Relaxed structures: amorphous SiO2/HfO2 with an oxide layer of 75% Ge and 25% W

Each slab has the added oxide between SiO2 below and HfO2 above. Learned potentials melted, quenched and relaxed it. DFT then relaxed only its middle, for up to 12 steps.

A slab (Ge6Hf24O114Si24W2), relaxed in r2SCAN:
170
Lattice="10.5 0 0 0 10.5 0 0 0 29" pbc="T T F"
O 4.976 3.59 5.003
O 7.311 4.863 5.055
O 5.118 6.359 5.063
O 6.064 8.851 5.115
O 5.819 0.955 5.204
O 8.28 0.032 5.336
O 8.697 2.614 5.309
O 0.345 1.408 5.382
O 3.318 1.573 5.481
Si 5.746 4.946 5.519
O 3.46 8.271 5.718
Si 6.719 10.214 5.74
Si 4.845 2.131 5.755
O 9.864 5.05 5.812
Si 5.002 7.804 5.793
Si 9.296 1.217 5.885
Si 8.514 4.124 5.867
Si 1.825 1.175 6.059
O 1.703 10.051 6.065
O 1.164 7.209 6.27
Si 2.095 8.552 6.545
Si 0.31 5.913 6.844
O 5.679 4.941 7.152
O 1.847 2.175 7.347
O 5.481 2.404 7.265
O 7.958 3.794 7.363
O 5.318 7.782 7.393
O 6.62 9.999 7.377
O 9.252 0.925 7.515
O 1.253 4.799 7.577
Si 6.4 3.652 7.836
O 9.771 6.56 7.87
O 2.117 8.838 8.144
Si 1.799 3.466 8.326
Si 5.643 9.071 8.326
O 8.858 8.914 8.544
O 4.357 10.012 8.644
Si 9.294 10.465 8.818
O 3.134 3.743 9.198
Si 9.339 7.45 9.15
Si 3.114 9.281 9.339
O 0.585 3.118 9.38
O 6.449 3.341 9.434
O 0.309 10.484 9.369
O 6.357 8.804 9.654
O 8.049 6.876 9.989
O 3.74 7.975 10.034
O 8.492 0.511 10.125
O 0.072 7.396 10.223
O 2.528 10.293 10.458
Si 6.897 7.774 10.727
Si 0.971 0.027 10.84
Si 3.442 3.989 10.796
Si 6.157 2.673 10.897
Ge 0.624 3.032 11.102
O 3.858 5.485 11.091
O 6.345 1.072 11.194
O 4.621 2.99 11.259
Si 7.639 0.095 11.443
O 5.681 6.996 11.374
Si 3.933 7.077 11.371
O 0.601 1.381 11.639
O 7.589 8.964 11.62
O 2.112 3.695 11.682
O 9.813 3.971 11.749
Si 0.735 7.719 11.685
O 2.238 7.208 11.849
O 0.533 9.333 11.836
O 7.185 3.407 11.929
Si 8.434 4.16 12.555
O 8.043 5.725 12.769
O 8.265 0.428 12.924
O 4.23 7.97 12.933
O 10.425 7.098 12.966
Ge 8.857 6.983 13.676
O 8.727 3.519 14.078
O 7.998 8.432 14.054
O 3.139 1.054 14.316
Si 8.353 10.009 14.278
W 3.747 8.205 14.614
O 2.124 8.995 14.647
O 9.915 10.122 14.783
O 1.001 2.526 14.869
Ge 10.068 3.3 15.102
O 8.93 6.337 15.286
O 7.324 0.028 15.39
O 4.915 9.22 15.423
O 3.803 6.633 15.47
O 3.426 3.478 15.633
Ge 0.741 9.534 15.703
W 2.789 1.771 15.811
O 6.517 4.549 16.494
O 1.356 0.469 16.556
O 9.751 4.011 16.619
O 0.633 8.079 16.599
O 4.121 1.051 16.771
Hf 8.299 5.472 16.837
Hf 6.025 0.016 16.897
Hf 3.706 5.071 16.855
O 1.885 5.228 17.299
O 6.705 1.785 17.421
Ge 6.255 3.391 17.801
O 1.996 2.543 18.087
O 4.532 3.5 18.115
O 7.153 9.337 18.122
O 7.333 6.523 18.238
O 4.69 9.406 18.235
O 9.869 6.025 18.277
O 9.921 9.708 18.432
O 10.014 2.466 18.533
Hf 0.643 4.209 18.542
O 4.358 6.252 18.474
Hf 0.664 7.941 18.599
Hf 0.796 0.813 18.742
O 1.922 9.491 18.812
Hf 5.848 7.833 18.868
O 7.459 3.936 19
O 2.032 6.976 19.671
Hf 3.431 2.694 19.796
Hf 8.412 9.712 19.81
O 7.454 0.924 19.935
O 2.135 4.387 19.944
Hf 8.587 6.273 19.916
Hf 3.574 9.875 19.882
Hf 8.602 2.481 19.955
O 2.202 1.062 20.133
Ge 3.327 5.849 20.062
O 4.665 1.061 20.277
O 9.767 4.46 20.32
O 9.863 7.834 20.263
O 7.298 7.929 20.302
O 9.966 0.839 20.407
O 4.562 8.049 20.422
O 4.551 4.517 20.459
O 3.463 2.691 22.012
O 8.714 2.686 22.011
O 3.466 6.184 22.006
O 8.713 6.188 22.007
O 3.463 9.7 22.004
O 8.712 9.699 22.003
O 0.739 2.689 22.21
O 5.989 2.685 22.2
O 0.736 6.186 22.204
O 5.987 6.182 22.207
O 0.736 9.69 22.2
O 5.986 9.685 22.204
Hf 4.87 0.936 22.492
Hf 10.12 0.939 22.495
Hf 4.87 4.432 22.498
Hf 10.122 4.435 22.498
Hf 4.876 7.934 22.494
Hf 10.123 7.939 22.491
Hf 2.207 2.687 23.598
Hf 7.454 2.683 23.593
Hf 2.208 6.186 23.589
Hf 7.458 6.183 23.592
Hf 2.207 9.69 23.588
Hf 7.459 9.687 23.589
O 1.054 0.936 24.022
O 3.496 0.939 23.966
O 6.303 0.936 24.018
O 8.745 0.935 23.968
O 1.058 4.44 24.024
O 3.498 4.437 23.97
O 6.306 4.431 24.023
O 8.746 4.438 23.966
O 1.061 7.938 24.012
O 3.5 7.939 23.959
O 6.311 7.934 24.018
O 8.75 7.94 23.96

A slab (Ge6Hf24O114Si24W2), relaxed in r2SCAN:
170
Lattice="10.5 0 0 0 10.5 0 0 0 31" pbc="T T F"
O 4.485 0.013 5.434
O 4.401 7.62 5.497
O 4.502 2.638 5.981
Si 3.951 9.093 6.033
O 2.312 8.982 6.074
O 3.802 5.15 6.176
Si 5.057 1.201 6.431
O 6.688 1.162 6.596
O 2.048 3.235 6.809
Si 3.596 3.694 6.825
Si 4.222 6.594 6.777
O 0.42 6.954 7.211
Si 1.615 8.083 7.284
O 10.227 4.294 7.434
O 8.996 0.065 7.483
O 5.656 6.439 7.52
O 4.698 9.013 7.497
O 8.428 6.353 7.71
O 2.917 7.122 7.692
Si 7.608 0.792 7.912
O 4.47 0.941 7.948
Si 0.862 3.185 7.909
Si 9.959 5.845 7.95
O 0.477 1.61 8.092
O 0.916 9.347 8.084
Si 10.395 0.1 8.345
O 4.059 3.789 8.372
Si 6.963 6.134 8.412
Si 5.059 10.08 8.645
O 6.933 4.547 8.703
O 8.03 2.126 8.784
O 6.671 10.283 8.811
O 1.39 3.783 9.335
O 10.284 5.857 9.546
Si 7.306 3.277 9.637
O 6.708 6.987 9.796
O 9.836 10.429 9.839
Si 4.545 3.724 9.934
O 4.361 9.676 10.042
O 5.833 2.741 10.082
Si 0.921 4.977 10.294
O 5.051 5.17 10.577
O 2.172 5.97 10.618
O 8.304 3.707 10.828
O 3.425 3.219 10.992
Si 5.83 6.5 11.075
O 4.334 7.398 11.446
Si 10.036 10.462 11.428
O 0.411 4.216 11.599
Si 4.457 9.167 11.575
O 0.252 1.391 11.725
O 0.619 9.31 11.762
Si 2.936 6.399 11.968
O 5.942 9.392 12.107
O 8.583 10.211 12.126
O 6.635 6.764 12.402
O 3.187 9.615 12.436
Si 0.389 2.82 12.455
Si 8.375 3.974 12.452
Si 3.265 3.475 12.61
O 6.56 1.266 12.715
O 3.375 5.11 12.811
O 2.061 7.384 12.841
O 6.832 3.807 12.878
O 8.852 5.45 12.864
Si 1.712 8.98 12.916
Si 7.127 10.274 12.863
O 1.857 2.873 13.145
O 9.438 2.966 13.186
O 4.462 2.763 13.378
Si 6.055 2.558 13.546
Ge 7.846 6.567 13.745
O 9.002 7.733 14.273
O 1.096 9.367 14.312
O 7.295 9.73 14.372
O 6.759 5.867 14.889
O 6.454 2.458 15.056
O 4.91 10.405 15.324
Hf 10.17 8.678 15.63
Ge 6.466 9.857 15.937
O 4.279 6.938 16.06
O 2.517 1.71 16.224
O 1.638 4.33 16.217
Ge 5.623 5.884 16.211
O 1.067 7.172 16.208
O 9.793 0.028 16.345
Ge 3.645 0.411 16.479
O 9.514 5.198 16.49
O 5.21 4.265 16.829
O 2.778 9.464 16.762
O 7.291 0.614 16.863
Hf 6.279 2.5 17.005
W 0.601 5.485 17.044
O 6.436 8.48 16.983
O 8.949 8.008 17.094
Ge 9.024 1.081 17.521
Hf 2.939 7.624 17.492
O 4.766 1.281 17.581
O 6.704 5.947 17.647
O 8.27 2.759 17.673
Hf 1.952 2.557 17.925
O 0.169 1.598 18.392
W 7.639 7.569 18.357
O 3.64 5.95 18.475
O 0.863 4.301 18.592
O 1.209 6.796 18.606
O 6.005 2.954 19.029
O 3.415 3.498 19.042
O 2.713 0.999 19.077
Hf 5.351 4.97 19.102
O 8.918 6.534 19.162
O 3.377 8.5 19.214
O 8.549 0.81 19.283
O 0.455 9.6 19.291
O 7.928 8.895 19.512
O 6.052 7.115 19.575
Hf 2.239 5.231 19.843
O 5.698 0.129 19.93
Hf 4.499 1.669 19.86
Hf 8.015 3.141 19.882
Ge 10.242 0.66 20.036
Hf 10.343 7.752 20.131
O 7.056 4.764 20.343
Hf 2.437 9.799 20.273
O 9.748 2.686 20.868
O 0.699 6.062 20.943
O 4.213 5.414 20.961
Hf 7.301 10.365 21.013
O 1.109 0.871 21.221
O 7.149 2.003 21.241
O 1.91 3.776 21.316
O 1.319 8.574 21.416
O 9.374 10.197 21.362
Hf 5.579 7.089 21.5
O 3.654 0.309 21.584
O 4.602 2.753 21.636
O 9.534 7.623 22.049
O 6.885 8.605 22
Hf 0.579 2.596 22.385
O 4.072 7.903 22.403
Hf 3.414 4.21 22.672
Hf 0.186 9.514 22.937
Hf 6.103 2.487 22.98
Hf 0.359 6.106 22.966
O 6.66 6.254 22.967
O 6.894 0.452 23.091
O 2.349 5.822 23.236
Hf 3.253 0.731 23.471
O 10.443 4.156 23.517
O 10.401 0.988 23.613
O 2.501 2.659 23.643
Hf 8.115 7.774 23.552
O 5.135 4.283 23.745
O 7.922 2.862 23.808
O 1.967 9.786 23.774
O 0.881 7.697 24.022
Hf 2.972 7.855 24.026
O 9.057 9.453 24.169
O 4.969 1.474 24.294
O 9.178 6.196 24.258
Hf 8.691 1.112 24.729
O 4.089 9.587 24.726
Hf 6.009 10.038 24.708
Hf 5.776 5.996 24.768
Hf 8.815 4.239 24.943
O 6.574 8.067 24.878
O 4.022 6.728 25.27
O 7.161 4.997 25.742
O 9.413 2.583 25.848
O 7.249 0.42 25.898

A slab (Ge6Hf24O114Si24W2), relaxed in r2SCAN:
170
Lattice="10.5 0 0 0 10.5 0 0 0 29" pbc="T T F"
O 0.985 2.749 5.053
O 1.237 5.369 5.18
O 4.037 5.784 5.251
O 2.121 0.061 5.427
O 10.129 0.573 5.428
O 2.299 7.861 5.405
O 9.185 4.072 5.636
O 6.572 4.59 5.739
Si 2.515 6.272 5.728
O 8.583 8.67 5.733
Si 1.067 1.28 5.763
O 7.373 2.01 5.815
Si 0.334 4.105 5.751
O 6.233 7.219 5.799
Si 5.492 5.781 6.065
Si 7.741 3.559 6.267
Si 1.964 9.177 6.302
Si 9.562 9.841 6.341
O 6.373 9.893 6.272
Si 7.108 8.425 6.432
Si 7.122 0.737 6.831
O 0.416 9.106 6.853
O 1.441 1.63 7.332
O 2.531 6.176 7.346
O 8.574 0.166 7.358
O 0.587 4.054 7.351
O 5.068 5.57 7.626
O 2.905 9.26 7.628
O 7.752 3.458 7.923
O 3.155 3.699 7.896
O 7.347 8.009 7.991
O 6.284 1.317 8.087
Si 1.657 3.068 8.068
Si 3.575 5.255 8.18
Si 6.96 2.516 8.992
Si 2.534 9.219 9.177
O 1.196 8.329 9.442
Si 7.587 7.558 9.526
O 1.318 3.106 9.659
O 3.474 5.647 9.713
O 2.257 0.212 9.777
O 6.124 3.611 9.843
O 7.32 5.983 9.852
O 9.094 8.054 9.875
O 3.759 8.615 10.035
O 7.791 1.708 10.126
O 6.552 8.308 10.494
Si 10.492 8.504 10.51
Si 6.656 4.83 10.803
O 0.093 10.043 11.081
Si 1.591 0.201 11.267
Si 1.412 3.25 11.277
Si 3.687 5.494 11.302
O 5.279 5.234 11.585
Si 7.419 1.285 11.652
O 2.631 4.282 11.718
O 0.305 7.499 11.741
Si 3.647 8.53 11.659
O 1.598 1.714 11.836
O 10.495 3.775 11.911
O 7.847 4.402 11.857
O 7.515 10.207 11.903
O 5.87 1.692 12.015
O 3.394 6.949 11.989
Si 6.562 8.913 11.987
O 2.445 9.563 12.115
O 4.992 9.114 12.346
O 8.543 2.007 12.571
Si 9.035 3.555 12.614
O 7.207 7.94 13.073
Si 0.202 7.466 13.329
Ge 5.246 1.703 13.663
O 9.434 6.576 13.765
O 3.567 1.249 13.918
O 10.396 9.002 13.915
O 1.584 6.926 13.965
O 5.672 3.28 14.219
O 9.117 3.867 14.226
O 6.24 0.42 14.426
Ge 7.947 7.203 14.443
O 6.883 5.971 14.969
O 2.959 4.856 15.254
O 8.925 0.282 15.414
O 1.305 0.351 15.477
Ge 3.08 1.026 15.629
W 10.411 9.701 15.621
Hf 6.587 4.191 15.674
W 2.137 6.279 15.653
Ge 7.208 0.565 15.839
Ge 9.961 4.132 15.777
O 8.363 8.247 15.789
O 0.351 5.606 15.863
O 3.583 7.39 15.958
O 0.842 8.207 16.172
O 4.025 10.177 16.167
O 7.342 2.254 16.273
O 3.832 2.439 16.314
O 0.584 2.955 16.394
O 8.479 4.366 16.743
O 6.679 10.012 17.178
Hf 4.373 8.666 17.303
O 5.636 4.472 17.399
O 9.824 9.505 17.564
O 2.034 6.332 17.681
O 6.028 7.354 17.774
O 2.163 1.253 17.865
Hf 7.848 8.22 17.86
O 9.589 1.578 17.951
O 9.44 6.948 18.024
O 2.545 8.913 18.136
Ge 0.773 2.592 18.193
Hf 4.139 2.85 18.246
Hf 7.991 2.849 18.224
Hf 0.753 7.986 18.262
O 6.039 2.005 18.377
O 2.193 3.685 18.63
O 10.054 3.86 18.849
O 4.579 9.693 19.119
Hf 5.889 5.741 19.193
Hf 2.543 0.053 19.415
Hf 9.596 0.211 19.424
Hf 6.152 0.34 19.418
O 7.54 4.446 19.383
Hf 2.619 5.51 19.448
O 7.839 9.575 19.401
Hf 9.282 5.564 19.465
O 4.367 4.394 19.561
O 0.704 9.456 19.732
O 4.165 6.844 19.8
O 7.634 6.91 19.815
O 4.067 1.542 19.872
O 0.759 1.583 19.872
O 7.928 1.588 19.92
O 0.75 6.588 19.883
O 2.472 0.411 21.527
O 5.981 0.415 21.525
O 9.482 0.414 21.521
O 2.47 5.663 21.529
O 5.979 5.668 21.525
O 9.476 5.668 21.531
O 2.474 2.936 21.727
O 5.977 2.939 21.717
O 9.475 2.942 21.719
O 2.484 8.188 21.724
O 5.984 8.191 21.715
O 9.487 8.189 21.724
Hf 0.723 1.821 22.01
Hf 4.227 1.824 22.012
Hf 7.729 1.823 22.006
Hf 0.733 7.072 22.017
Hf 4.233 7.075 22.011
Hf 7.733 7.074 22.011
Hf 2.475 4.407 23.112
Hf 5.978 4.409 23.106
Hf 9.476 4.407 23.112
Hf 2.485 9.657 23.113
Hf 5.986 9.657 23.107
Hf 9.486 9.66 23.108
O 0.728 0.446 23.482
O 4.23 0.448 23.48
O 7.737 0.448 23.476
O 0.721 3.255 23.539
O 4.229 3.259 23.537
O 7.725 3.258 23.535
O 0.727 5.696 23.489
O 4.226 5.699 23.478
O 7.724 5.7 23.484
O 0.738 8.504 23.544
O 4.24 8.507 23.539
O 7.733 8.508 23.537

A slab (Ge6Hf24O114Si24W2), relaxed in r2SCAN:
170
Lattice="10.5 0 0 0 10.5 0 0 0 30" pbc="T T F"
O 5.09 1.649 5.514
O 2.459 2.173 5.53
O 3.092 10.142 5.497
O 7.808 2.2 5.779
O 2.63 7.328 5.803
Si 3.602 1.123 5.999
O 6.095 4.151 6.041
O 10.441 2.784 6.094
Si 6.279 2.517 6.231
O 2.141 4.635 6.187
O 0.182 6.115 6.249
O 9.418 0.23 6.257
Si 3.26 8.761 6.347
Si 1.507 3.139 6.426
Si 9.194 1.832 6.555
Si 1.749 6.162 6.58
O 4.846 8.746 6.57
O 8.343 5.433 6.686
O 9.32 8.074 6.814
Si 6.777 5.261 7.031
O 6.265 6.781 6.986
O 7.219 9.412 7.109
Si 9.443 6.507 7.185
Si 8.832 9.543 7.21
Si 6.088 8.315 7.476
O 3.617 1.126 7.63
O 6.202 2.205 7.83
O 2.619 8.9 7.825
O 1.699 2.822 8.021
O 8.988 1.961 8.18
O 1.749 6.509 8.187
O 6.53 4.688 8.531
Si 3.077 2.262 8.657
O 9.324 9.931 8.709
O 4.138 3.494 8.757
O 9.465 6.393 8.817
Si 5.746 3.326 8.908
Si 2.61 7.685 8.899
O 5.972 8.357 9.109
O 3.969 6.852 9.213
Si 9.237 0.893 9.364
O 2.828 1.55 10.076
O 0.101 1.113 10.218
Si 5.103 7.521 10.176
O 2.054 8.235 10.309
O 8.024 1.073 10.412
O 5.961 2.889 10.442
Si 9.548 6.694 10.39
O 0.483 3.632 10.7
O 9.236 8.242 10.814
O 5.943 6.448 11.025
O 8.435 5.755 11.123
O 0.465 6.334 11.063
O 4.433 8.527 11.243
Si 0.271 2.2 11.4
Si 2.876 1.124 11.627
Si 2.861 8.584 11.692
Ge 0.993 4.893 11.822
Si 8.145 1.175 12.028
Si 5.544 2.54 11.966
O 2.726 4.998 11.982
Si 7.217 6.331 12.004
O 2.506 10.125 11.993
O 4.346 1.462 12.147
Si 8.874 8.704 12.34
O 1.617 1.95 12.352
O 9.499 2.015 12.397
O 8.277 10.173 12.555
O 6.866 1.911 12.651
O 5.062 3.85 12.724
O 7.651 7.708 12.745
O 2.619 7.697 13.003
O 6.906 5.346 13.238
O 10.21 8.596 13.229
O 0.279 4.305 13.29
Ge 3.717 4.678 13.4
O 4.324 6.144 14.164
O 2.922 3.612 14.521
Hf 1.072 3.07 14.616
O 10.433 6.586 14.812
Si 0.03 8.22 14.779
W 3.196 7.621 14.93
W 6.711 5.481 15.076
O 4.359 8.827 15.131
O 1.569 8.568 15.183
O 8.309 4.71 15.484
O 0.706 1.351 15.559
O 9.428 8.873 15.729
O 5.596 4.425 15.809
O 6.827 7.119 15.774
Ge 9.846 5.48 16.005
O 0.478 4.199 16.11
O 3.122 6.747 16.517
Ge -0.001 1.344 17.149
O 9.027 2.263 17.114
Hf 8.059 8.358 17.086
O 9.167 6.42 17.303
O 7.776 10.12 17.842
O 1.171 2.104 18.308
O 10.464 10.473 18.278
O 6.281 1.752 18.521
O 4.176 4.595 18.538
O 6.742 7.523 18.488
O 1.434 7.738 18.527
Hf 7.922 2.834 18.676
O 6.933 4.683 18.659
O 1.725 4.793 18.67
Hf 2.991 6.493 18.668
O 4.022 8.473 18.69
O 3.623 1.057 18.893
Hf 2.921 3.086 18.951
O 9.091 8.254 18.977
Hf 8.308 6.142 19.209
O 9.366 4.279 19.327
Ge 3.37 9.907 19.427
Ge 8.603 10.088 19.424
O 9.01 1.464 19.773
Hf 0.468 1.081 20.09
Hf 5.54 4.676 20.137
Hf 0.397 8.104 20.131
Hf 5.726 8.105 20.124
Hf 5.523 1.357 20.245
O 4.506 6.482 20.18
Hf 0.538 4.815 20.26
O 1.896 9.918 20.424
O 4.311 2.992 20.486
O 9.816 6.43 20.54
O 7.165 9.883 20.525
O 1.589 2.914 20.62
O 4.672 9.934 20.622
O 6.932 2.956 20.689
O 1.861 6.448 20.664
O 6.994 6.391 20.738
O 9.912 9.875 20.683
O 0.669 1.178 22.313
O 5.918 1.173 22.325
O 0.664 4.673 22.314
O 5.914 4.668 22.327
O 0.666 8.175 22.315
O 5.915 8.164 22.326
O 3.198 1.172 22.509
O 8.446 1.171 22.519
O 3.194 4.677 22.511
O 8.441 4.668 22.527
O 3.196 8.175 22.511
O 8.444 8.17 22.522
Hf 2.08 2.924 22.792
Hf 7.329 2.918 22.814
Hf 2.079 6.425 22.795
Hf 7.329 6.419 22.813
Hf 2.081 9.925 22.795
Hf 7.333 9.92 22.809
Hf 4.664 1.171 23.906
Hf 9.922 1.171 23.904
Hf 4.663 4.672 23.907
Hf 9.921 4.669 23.905
Hf 4.663 8.171 23.907
Hf 9.919 8.171 23.905
O 0.717 2.924 24.271
O 3.517 2.923 24.322
O 5.959 2.918 24.286
O 8.774 2.918 24.339
O 0.716 6.422 24.272
O 3.517 6.425 24.326
O 5.96 6.416 24.286
O 8.775 6.422 24.335
O 0.715 9.926 24.27
O 3.516 9.923 24.329
O 5.959 9.92 24.276
O 8.773 9.922 24.335

A slab (Ge6Hf24O114Si24W2), relaxed in r2SCAN:
170
Lattice="10.5 0 0 0 10.5 0 0 0 30" pbc="T T F"
O 4.387 8.602 5.472
O 2.157 7.042 5.612
O 7.006 9.18 5.638
O 1.742 9.541 5.691
O 4.971 0.527 5.883
O 9.665 8.575 5.9
Si 2.89 8.423 6.048
Si 5.517 9.542 6.189
O 5.868 2.868 6.327
O 10.315 5.756 6.292
O 10.125 0.453 6.42
O 2.182 4.626 6.352
O 7.888 6.806 6.396
O 8.047 4.34 6.497
Si 8.16 8.385 6.471
Si 0.329 9.527 6.51
O 3.144 2.26 6.635
Si 1.388 6 6.59
Si 4.702 1.822 6.794
O 0.4 2.81 6.811
Si 8.85 5.644 6.961
Si 1.938 3.24 7.115
Si 7.188 3.207 7.219
Si 9.874 1.693 7.392
O 8.286 2.009 7.374
O 3.113 8.473 7.665
O 5.635 9.435 7.802
O 0.643 9.047 8.048
O 1.496 6.551 8.121
O 8.072 8.752 8.065
O 4.987 1.571 8.386
O 8.966 5.626 8.584
Si 1.843 8.073 8.589
O 1.97 3.516 8.7
O 6.578 3.609 8.688
O 10.328 1.296 8.877
Si 6.776 9.222 8.929
Si 5.327 2.851 9.384
O 4.184 3.913 9.748
O 6.88 0.055 9.837
O 8.188 2.162 10.118
O 10.171 3.654 10.132
Si 9.288 5.046 10.057
O 2.405 8.113 10.084
Si 9.771 2.077 10.183
Si 2.628 3.734 10.151
O 6.671 8.136 10.179
Si 7.035 1.32 10.82
O 5.672 2.167 10.794
O 10.232 6.124 10.832
O 7.907 4.81 10.857
O 2.116 5.049 10.91
O 2.37 2.46 11.184
O 8.93 9.105 11.178
O 10.158 1.15 11.432
Si 7.527 8.308 11.571
Si 2.129 8.432 11.635
O 0.991 9.546 11.551
Si 0.989 5.771 11.805
Si 10.033 10.091 11.883
Si 7.489 5.285 12.347
O 7.714 6.888 12.296
O 7.417 1.261 12.372
O 1.627 7.127 12.4
O 3.477 8.931 12.468
O 5.973 4.885 12.708
O 6.855 9.205 12.769
Ge 2.723 2.441 12.907
O 3.588 3.893 13.147
O 0.507 4.934 13.087
O 3.941 1.088 13.239
O 8.464 4.58 13.429
O 9.522 10.174 13.438
Ge 7.781 0.024 13.509
Si 4.876 4.586 13.861
O 1.715 9.959 13.902
W 3.568 10.005 14.002
O 1.461 2.102 14.053
Si 9.805 5.073 14.2
O 4.364 6.019 14.453
O 9.534 6.532 14.829
O 4.92 9.464 15.042
O 7.276 0.472 15.066
Ge 1.153 0.67 15.137
O 5.371 3.681 15.093
O 10.28 4.093 15.417
O 2.913 0.317 15.779
O 10.148 1.221 15.936
Ge 3.64 6.153 16.037
O 2.924 7.708 16.135
O 2.42 4.894 16.18
O 7.605 5.108 16.314
O 8.621 9.022 16.254
O 0.794 9.62 16.274
Hf 6.618 9.586 16.338
O 6.569 7.626 16.452
Hf 8.513 6.78 16.561
Ge 0.775 4.663 16.715
Hf 6.085 4.025 16.903
Ge 9.751 10.226 16.865
O 4.898 5.821 17.268
Hf 2.535 9.257 17.33
O 6.285 1.903 17.395
O 0.043 6.169 17.38
O 0.745 3.66 18.113
O 6.775 9.477 18.291
O 4.24 8.564 18.386
O 4.715 3.514 18.517
Hf 5.93 7.336 18.533
O 1.03 8.481 18.51
O 7.884 6.743 18.634
O 9.475 10.252 18.569
O 7.361 3.811 18.658
O 2.57 0.005 18.918
W 6.166 2.189 19.208
Hf 0.817 6.652 19.23
O 2.573 5.84 19.421
O 4.934 0.985 19.753
O 7.578 1.24 19.874
O 5.758 5.913 19.944
O 0.525 1.349 19.961
Hf 0.6 3.244 20.02
Hf 7.818 9.781 20.011
Hf 0.727 9.95 20.039
Hf 4.082 4.643 20.062
Hf 7.94 5.043 20.118
O 9.844 5.77 20.084
Hf 4.067 9.7 20.093
O 5.989 8.738 20.513
O 2.529 3.401 20.646
O 9.507 8.835 20.62
O 5.901 3.389 20.679
O 9.212 3.437 20.663
O 2.373 8.736 20.705
O 0.677 4.694 22.267
O 4.178 4.695 22.269
O 7.679 4.691 22.268
O 0.685 9.945 22.263
O 4.184 9.94 22.264
O 7.679 9.944 22.266
O 0.678 2.169 22.461
O 4.181 2.167 22.455
O 7.676 2.166 22.459
O 0.675 7.418 22.462
O 4.178 7.415 22.465
O 7.683 7.413 22.456
Hf 2.429 3.284 22.747
Hf 5.927 3.286 22.75
Hf 9.427 3.284 22.75
Hf 2.428 8.531 22.747
Hf 5.931 8.532 22.748
Hf 9.428 8.534 22.747
Hf 0.68 0.696 23.848
Hf 4.181 0.696 23.846
Hf 7.677 0.698 23.85
Hf 0.674 5.946 23.853
Hf 4.175 5.946 23.855
Hf 7.679 5.948 23.852
O 2.426 4.65 24.223
O 5.925 4.654 24.224
O 9.426 4.654 24.223
O 2.433 9.9 24.218
O 5.932 9.903 24.221
O 9.432 9.907 24.215
O 2.432 1.842 24.271
O 5.926 1.847 24.277
O 9.426 1.847 24.277
O 2.422 7.092 24.277
O 5.931 7.095 24.275
O 9.424 7.098 24.282
